Relaxed structures from a DFT study of the aqueous cleavage of the Si-O bond of Si(OH)F2-OSiH3 (a cluster model of SiO2) by HF; 3 further explicit waters

They can include metastable forms and fragments. Learned potentials proposed many of the starting structures.

The reactants' complex (3 F, 11 H, 5 O and 2 Si atoms, singlet), relaxed in B3LYP-D4 in a continuum of water:
21
pbc="F F F"
O -1.796 -0.459 0.018
Si -1.346 0.057 1.468
F -2.335 -0.516 2.588
F -1.582 1.637 1.529
O 0.148 -0.284 1.883
Si 1.754 -0.67 1.924
F 1.805 -0.456 -1.663
O 0.961 1.767 -1.322
O -0.296 -2.122 -1.253
O -1.625 1.546 -1.951
H -1.229 -1.153 -0.47
H 2.136 -0.844 3.343
H 2.527 0.436 1.318
H 1.967 -1.929 1.179
H 1.448 0.498 -1.498
H -0.017 1.765 -1.534
H 1.039 2.04 -0.394
H 0.523 -1.604 -1.42
H -0.019 -2.87 -0.701
H -1.876 0.853 -1.303
H -2.187 2.307 -1.74

The products' complex (3 F, 11 H, 5 O and 2 Si atoms, singlet), relaxed in B3LYP-D4 in a continuum of water:
21
pbc="F F F"
O -1.925 -0.164 0.752
Si -1.735 1.368 0.101
F -2.517 2.085 1.432
F -0.946 0.678 -1.22
O -0.063 -1.965 0.142
Si 0.128 -2.287 -1.477
F -2.89 1.968 -0.892
O 1.981 -0.678 1.355
O -0.358 2.304 0.385
O 1.993 1.43 0.042
H -2.344 -0.199 1.624
H -1.179 -2.267 -2.175
H 1.057 -1.322 -2.115
H 0.724 -3.641 -1.564
H -0.783 -1.319 0.389
H 1.265 -1.241 0.956
H 2.801 -1.191 1.282
H -0.41 2.889 1.157
H 1.034 1.812 0.141
H 2.138 1.232 -0.9
H 2.028 0.508 0.584

An intermediate (3 F, 11 H, 5 O and 2 Si atoms, singlet), relaxed in B3LYP-D4 in a continuum of water:
21
pbc="F F F"
O -0.739 -1.943 0.54
Si 0.238 -0.954 1.476
F 1.245 -1.594 2.602
F -0.983 -0.853 2.677
O 0.23 0.71 1.288
Si -0.611 1.905 2.08
F 1.452 -1.104 0.316
O 1.299 1.6 -1.073
O 0.151 0.31 -2.895
O -0.609 -1.933 -2.126
H -1.622 -2.105 0.905
H -0.148 3.182 1.488
H -0.308 1.899 3.53
H -2.07 1.769 1.864
H -0.645 -1.976 -1.13
H 0.633 0.842 -2.124
H 1.009 1.237 -0.199
H -0.637 0.814 -3.163
H -0.167 -0.647 -2.549
H 2.258 1.46 -1.109
H 0.022 -2.619 -2.398

An intermediate (3 F, 11 H, 5 O and 2 Si atoms, singlet), relaxed in B3LYP-D4 in a continuum of water:
21
pbc="F F F"
O -1.375 -1.441 1.323
Si -1.692 -1.838 -0.221
F -2.875 -2.939 0.163
F -0.811 -2.974 -0.995
O -0.35 -0.635 -0.86
Si 1.229 -0.982 -1.358
F -2.724 -0.947 -1.107
O -0.98 1.774 -0.623
O 0.678 0.076 2.163
O 1.087 2.559 0.938
H -0.614 -0.842 1.542
H 1.199 -1.606 -2.696
H 1.853 -1.88 -0.367
H 1.918 0.325 -1.403
H -0.248 2.188 -0.099
H -0.617 0.382 -0.789
H -1.004 2.243 -1.472
H 0.869 0.94 1.735
H 1.517 -0.409 2.137
H 1.93 2.674 0.47
H 1.011 3.331 1.521

An intermediate (3 F, 11 H, 5 O and 2 Si atoms, singlet), relaxed in B3LYP-D4 in a continuum of water:
21
pbc="F F F"
O -0.632 -0.162 1.734
Si -0.423 1.465 0.766
F -1.903 1.886 1.449
F -0.341 2.886 -0.121
O 0.916 0.728 0.041
Si 1.998 1.129 -1.112
F 0.423 2.097 2.064
O -0.66 -1.529 -1.634
O 0.452 -2.368 0.756
O -1.484 0.705 -0.627
H -1.526 -0.372 2.051
H 1.341 1.411 -2.415
H 2.92 -0.021 -1.288
H 2.8 2.32 -0.727
H -0.25 -1.972 -0.857
H 1.423 -2.376 0.796
H -1.37 -2.121 -1.928
H -0.214 -1.001 1.373
H 0.168 -3.193 1.182
H -1.195 -0.182 -1.038
H -2.44 0.671 -0.466
